Relaxed surfaces of In2O7Ga3 (P21/m)

Miller indices refer to the conventional cell with roughly a = 5.6 Å, b = 3.2 Å, c = 31.4 Å, beta = 93.4°. A slab's termination, or an adsorbate's site, needn't be the most stable one. Unless it was free, the lattice is the bulk crystal's, which may come from another functional.

A (001) slab (12 Ga, 8 In and 28 O atoms), relaxed in r2SCAN:
48
Lattice="3.2422 0 0 0 5.5812 0 0 0 44.072" pbc="T T F"
In 2.432 2.666 7.172
O 2.432 1.2 8.937
O 0.811 3.827 8.862
Ga 2.432 4.863 9.812
Ga 0.811 2.057 9.928
O 0.811 0.174 10.766
O 2.432 3.032 10.816
Ga 0.811 0.206 12.778
O 0.811 2.067 12.76
Ga 2.432 3.008 12.782
O 2.432 4.878 12.801
O 0.811 0.211 14.768
O 2.432 2.994 14.759
In 0.811 2.069 15.87
In 2.432 4.861 15.862
O 2.432 1.143 16.97
O 0.811 3.933 16.965
Ga 2.432 1.137 18.951
O 0.811 2.063 18.951
Ga 0.811 3.928 18.95
O 2.432 4.853 18.95
O 2.432 1.142 20.934
O 0.811 3.934 20.934
In 0.811 2.07 22.036
In 2.432 4.86 22.036
O 0.811 0.207 23.138
O 2.432 2.997 23.138
Ga 0.811 0.212 25.121
O 0.811 2.078 25.122
Ga 2.432 3.002 25.122
O 2.432 4.867 25.121
O 0.811 0.207 27.102
O 2.432 2.997 27.107
In 0.811 2.069 28.21
In 2.432 4.861 28.202
O 2.432 1.139 29.304
O 0.811 3.937 29.313
Ga 2.432 1.143 31.294
O 0.811 2.053 31.271
Ga 0.811 3.922 31.29
O 2.432 4.863 31.312
O 2.432 1.175 33.306
O 0.811 3.898 33.256
Ga 2.432 4.874 34.144
Ga 0.811 2.067 34.26
O 0.811 0.149 35.135
O 2.432 3.104 35.21
In 0.811 4.264 36.9
